Relaxed surfaces of AlSc7O12 (R-3)

Miller indices refer to the conventional cell with roughly a = 8.8 Å, c = 10.1 Å. A slab's termination, or an adsorbate's site, needn't be the most stable one. Unless it was free, the lattice is the bulk crystal's, which may come from another functional.

A (21-34) slab (4 Al, 48 O and 28 Sc atoms), relaxed in RPBE with the first 40 atoms held:
80
Lattice="6.2129 0 0 0.5191 19.8849 0 0 0 21.5972" pbc="T T F"
Sc 4.286 3.08 9.401
O 4.101 9.864 9.386
Sc 6.252 6.376 9.533
O 5.468 12.133 9.467
O 1.127 19.52 9.578
O 2.186 2.413 9.748
Sc 3.342 11.843 9.721
Sc 2.587 0.338 9.831
Al 5.953 10.28 9.831
O 3.518 14.066 9.777
O 5.879 16.311 9.811
O 6.028 4.25 9.85
O 2.176 6.495 9.884
Sc 2.352 8.718 9.94
O 3.508 18.148 9.913
O 4.566 1.041 10.083
Sc 5.655 14.185 10.128
O 0.226 8.427 10.194
O 1.592 10.697 10.275
Sc 1.408 17.48 10.26
O 3.842 3.966 11.322
Sc 4.545 17.068 11.337
O 5.209 6.235 11.403
Sc 5.992 0.478 11.469
O 0.868 13.622 11.514
Sc 3.082 5.945 11.657
O 3.259 8.168 11.713
O 5.619 10.413 11.747
O 2.445 16.4 11.684
O 1.916 0.597 11.82
Al 5.694 4.382 11.767
O 3.249 12.25 11.849
Sc 2.847 14.325 11.767
O 6.287 18.237 11.786
Sc 2.092 2.82 11.876
O 4.826 15.028 12.019
O 6.179 2.53 12.13
Sc 5.396 8.287 12.064
O 1.333 4.799 12.211
Sc 1.149 11.582 12.196
O 4.326 15.758 7.454
O 5.707 17.983 7.557
O 0.948 5.483 7.745
Sc 4.533 8.807 7.722
O 2.629 8.305 7.809
O 6.146 10.279 7.785
Sc 0.526 12.168 7.846
O 5.83 2.16 7.914
O 2.479 12.496 7.911
Sc 3.707 17.828 7.859
O 3.79 19.851 7.878
Sc 2.816 6.148 7.989
Al 6.109 16.222 7.976
O 3.247 4.151 8.092
O 0.436 14.349 8.078
Sc 2.712 14.671 8.063
Sc 5.329 0.256 8.227
O 4.846 6.961 8.21
O 1.809 16.602 8.241
Sc 1.116 3.562 8.343
Sc 4.318 11.101 13.254
O 0.589 7.702 13.387
Sc 6.319 14.407 13.37
O 4.144 17.946 13.356
O 4.998 0.314 13.519
O 2.187 10.512 13.505
Sc 3.241 19.877 13.534
Sc 2.618 8.514 13.608
Al 6.058 18.326 13.621
O 2.956 2.166 13.686
O 5.817 12.503 13.683
O 2.164 14.697 13.72
Sc 2.247 16.72 13.738
Sc 4.908 2.495 13.751
O 5.501 4.384 13.812
O 2.805 6.358 13.788
Sc 0.901 5.856 13.875
O 4.486 9.18 13.853
O 6.46 16.565 14.041
O 1.627 18.79 14.143

A (21-34) slab (4 Al, 48 O and 28 Sc atoms), relaxed in RPBE with the first 40 atoms held:
80
Lattice="6.2129 0 0 0.5191 19.8849 0 0 0 21.5972" pbc="T T F"
O 4.326 15.758 6.204
O 5.707 17.983 6.307
O 0.948 5.483 6.495
Sc 4.533 8.807 6.472
O 6.146 10.279 6.535
O 2.629 8.305 6.559
Sc 0.526 12.168 6.596
Sc 3.707 17.828 6.609
O 3.79 19.851 6.628
O 5.83 2.16 6.664
Sc 2.816 6.148 6.739
O 2.479 12.496 6.661
Al 6.109 16.222 6.726
O 3.247 4.151 6.842
O 0.436 14.349 6.828
Sc 2.712 14.671 6.813
Sc 5.329 0.256 6.977
O 4.846 6.961 6.96
O 1.809 16.602 6.991
Sc 1.116 3.562 7.093
O 4.101 9.864 8.136
Sc 4.286 3.08 8.151
O 5.468 12.133 8.217
Sc 6.252 6.376 8.283
O 1.127 19.52 8.328
O 2.186 2.413 8.498
Sc 3.342 11.843 8.471
O 3.518 14.066 8.527
Sc 2.587 0.338 8.581
O 6.028 4.25 8.6
O 2.176 6.495 8.634
Al 5.953 10.28 8.581
O 5.879 16.311 8.561
Sc 2.352 8.718 8.69
O 3.508 18.148 8.663
O 4.566 1.041 8.833
O 0.226 8.427 8.944
Sc 5.655 14.185 8.878
O 1.592 10.697 9.025
Sc 1.408 17.48 9.01
Sc 6.009 0.448 10.148
Sc 4.532 17.052 10.114
O 0.9 13.707 10.243
O 3.955 3.774 10.336
O 5.25 6.162 10.292
O 2.46 16.458 10.439
Al 5.779 4.344 10.462
Sc 3.152 5.955 10.482
O 3.269 8.124 10.459
O 5.609 10.441 10.482
O 6.25 18.258 10.472
O 1.933 0.506 10.553
Sc 2.091 2.747 10.642
O 3.239 12.268 10.564
Sc 2.891 14.297 10.615
O 4.843 15.049 10.731
O 6.218 2.453 10.763
O 1.386 4.753 10.834
Sc 5.409 8.344 10.954
Sc 1.123 11.585 11.036
Sc 4.306 11.137 11.979
Sc 6.343 14.465 12.084
O 4.964 0.332 12.195
O 0.608 7.71 12.223
O 4.147 17.935 12.156
Sc 4.826 2.515 12.304
O 2.192 10.506 12.277
Al 6.04 18.344 12.327
Sc 3.23 19.882 12.302
Sc 2.607 8.493 12.356
O 5.826 12.509 12.393
O 2.866 2.108 12.482
Sc 0.894 5.789 12.545
O 2.82 6.331 12.508
O 2.187 14.705 12.502
Sc 2.253 16.762 12.485
O 5.647 4.302 12.593
O 4.484 9.206 12.609
O 6.452 16.553 12.709
O 1.59 18.771 12.883

A (21-34) slab with H added as an adsorbate (4 Al, 1 H, 48 O and 28 Sc atoms, net moment 0.3 μB), relaxed in RPBE with the first 40 atoms held:
81
Lattice="6.2129 0 0 0.5191 19.8849 0 0 0 21.5972" pbc="T T F"
O 4.326 15.758 6.204
O 5.707 17.983 6.307
O 0.948 5.483 6.495
Sc 4.533 8.807 6.472
O 6.146 10.279 6.535
O 2.629 8.305 6.559
Sc 0.526 12.168 6.596
Sc 3.707 17.828 6.609
O 3.79 19.851 6.628
O 5.83 2.16 6.664
Sc 2.816 6.148 6.739
O 2.479 12.496 6.661
Al 6.109 16.222 6.726
O 3.247 4.151 6.842
O 0.436 14.349 6.828
Sc 2.712 14.671 6.813
Sc 5.329 0.256 6.977
O 4.846 6.961 6.96
O 1.809 16.602 6.991
Sc 1.116 3.562 7.093
O 4.101 9.864 8.136
Sc 4.286 3.08 8.151
O 5.468 12.133 8.217
Sc 6.252 6.376 8.283
O 1.127 19.52 8.328
O 2.186 2.413 8.498
Sc 3.342 11.843 8.471
O 3.518 14.066 8.527
Sc 2.587 0.338 8.581
O 6.028 4.25 8.6
O 2.176 6.495 8.634
Al 5.953 10.28 8.581
O 5.879 16.311 8.561
Sc 2.352 8.718 8.69
O 3.508 18.148 8.663
O 4.566 1.041 8.833
O 0.226 8.427 8.944
Sc 5.655 14.185 8.878
O 1.592 10.697 9.025
Sc 1.408 17.48 9.01
Sc 4.54 17.057 10.1
Sc 6.002 0.45 10.157
O 3.893 3.903 10.177
O 5.277 6.208 10.299
O 0.904 13.676 10.258
O 2.464 16.444 10.438
Al 5.73 4.292 10.484
Sc 3.116 5.899 10.457
O 3.286 8.181 10.495
O 5.598 10.4 10.521
O 6.257 18.247 10.474
O 1.929 0.516 10.563
Sc 2.125 2.738 10.64
O 3.252 12.27 10.577
Sc 2.89 14.326 10.596
O 4.853 15.04 10.737
O 6.191 2.439 10.822
O 1.363 4.735 10.847
Sc 5.399 8.269 10.8
Sc 1.145 11.587 11.02
Sc 4.319 11.21 11.943
Sc 6.359 14.483 12.09
O 4.163 17.9 12.149
O 4.991 0.269 12.24
O 0.487 7.809 12.303
O 2.24 10.488 12.259
Al 6.062 18.313 12.332
Sc 3.265 19.865 12.3
O 2.962 2.106 12.448
Sc 2.486 8.451 12.35
O 5.82 12.484 12.397
Sc 4.93 2.405 12.522
O 5.543 4.356 12.489
Sc 0.784 5.786 12.512
O 2.721 6.388 12.471
O 2.198 14.683 12.497
Sc 2.289 16.758 12.492
O 6.47 16.524 12.716
O 4.458 9.2 12.866
O 1.624 18.73 12.864
H 5.253 8.81 13.274

A (21-34) slab with H added as an adsorbate (4 Al, 1 H, 48 O and 28 Sc atoms, net moment 0.2 μB), relaxed in RPBE with the first 40 atoms held:
81
Lattice="6.2129 0 0 0.5191 19.8849 0 0 0 21.5972" pbc="T T F"
O 4.326 15.758 6.204
O 5.707 17.983 6.307
O 0.948 5.483 6.495
Sc 4.533 8.807 6.472
O 6.146 10.279 6.535
O 2.629 8.305 6.559
Sc 0.526 12.168 6.596
Sc 3.707 17.828 6.609
O 3.79 19.851 6.628
O 5.83 2.16 6.664
Sc 2.816 6.148 6.739
O 2.479 12.496 6.661
Al 6.109 16.222 6.726
O 3.247 4.151 6.842
O 0.436 14.349 6.828
Sc 2.712 14.671 6.813
Sc 5.329 0.256 6.977
O 4.846 6.961 6.96
O 1.809 16.602 6.991
Sc 1.116 3.562 7.093
O 4.101 9.864 8.136
Sc 4.286 3.08 8.151
O 5.468 12.133 8.217
Sc 6.252 6.376 8.283
O 1.127 19.52 8.328
O 2.186 2.413 8.498
Sc 3.342 11.843 8.471
O 3.518 14.066 8.527
Sc 2.587 0.338 8.581
O 6.028 4.25 8.6
O 2.176 6.495 8.634
Al 5.953 10.28 8.581
O 5.879 16.311 8.561
Sc 2.352 8.718 8.69
O 3.508 18.148 8.663
O 4.566 1.041 8.833
O 0.226 8.427 8.944
Sc 5.655 14.185 8.878
O 1.592 10.697 9.025
Sc 1.408 17.48 9.01
Sc 6.009 0.465 10.144
Sc 4.527 17.062 10.081
O 3.937 3.812 10.287
O 5.252 6.173 10.283
O 0.888 13.674 10.256
O 2.474 16.473 10.447
Al 5.764 4.35 10.465
Sc 3.149 5.949 10.463
O 3.274 8.121 10.458
O 5.61 10.427 10.481
O 6.267 18.212 10.528
O 1.915 0.522 10.557
Sc 2.096 2.767 10.625
O 3.242 12.281 10.585
Sc 2.878 14.308 10.616
O 6.201 2.453 10.779
O 1.378 4.752 10.833
O 4.849 15.067 10.789
Sc 5.419 8.321 10.941
Sc 1.151 11.536 11.014
Sc 4.307 11.094 11.977
Sc 6.321 14.336 12.074
O 4.962 0.344 12.213
O 0.621 7.701 12.219
O 4.162 17.948 12.159
Sc 2.727 0.042 12.306
O 2.212 10.482 12.271
Al 6.022 18.441 12.344
Sc 4.85 2.523 12.363
Sc 2.623 8.46 12.359
O 5.851 12.452 12.415
O 2.885 2.128 12.462
Sc 0.904 5.785 12.55
O 2.83 6.319 12.504
O 2.101 14.765 12.488
Sc 2.376 16.825 12.51
O 5.628 4.33 12.569
O 4.498 9.182 12.612
O 1.591 18.731 12.849
O 6.34 16.592 13.028
H 6.164 16.564 13.988
